Relaxed crystal structures

Ti6BN3 (P21/m), relaxed in r2SCAN:
{"group": "P2_1/m", "cell": {"a": 9.01, "b": 3.004, "c": 9.327, "beta": 115.52}, "sites": [["Ti", "2e", 0.0414, 0.25, 0.3986], ["Ti", "2e", 0.254, 0.25, 0.7704], ["Ti", "2e", 0.4173, 0.25, 0.5748], ["Ti", "2e", 0.4373, 0.25, 0.1166], ["Ti", "2e", 0.769, 0.25, 0.7273], ["Ti", "2e", 0.8925, 0.25, 0.0662], ["B", "2e", 0.784, 0.25, 0.4326], ["N", "2e", 0.0244, 0.25, 0.773], ["N", "2e", 0.409, 0.25, 0.3411], ["N", "2e", 0.6553, 0.25, 0.0616]]}

Ti2CoRh (P4/mmm), relaxed in r2SCAN:
{"group": "P4/mmm", "cell": {"a": 3, "c": 6.245}, "sites": [["Ti", "2g", 0, 0, 0.2383], ["Co", "1c", 0.5, 0.5, 0], ["Rh", "1d", 0.5, 0.5, 0.5]]}

Ti4MnRu3 (P4/mmm), relaxed in r2SCAN:
{"group": "P4/mmm", "cell": {"a": 3.06, "c": 12.298}, "sites": [["Ti", "2g", 0, 0, 0.1264], ["Ti", "2g", 0, 0, 0.375], ["Mn", "1c", 0.5, 0.5, 0], ["Ru", "1d", 0.5, 0.5, 0.5], ["Ru", "2h", 0.5, 0.5, 0.2506]]}

Ti2FeSi2 (C2/m), relaxed in r2SCAN:
{"group": "C2/m", "cell": {"a": 9.354, "b": 3.768, "c": 8.958, "beta": 117.87}, "sites": [["Ti", "4i", 0.007, 0, 0.3305], ["Ti", "4i", 0.1807, 0, 0.0973], ["Fe", "4i", 0.282, 0, 0.6274], ["Si", "4i", 0.3554, 0, 0.4193], ["Si", "4i", 0.4785, 0, 0.1221]]}
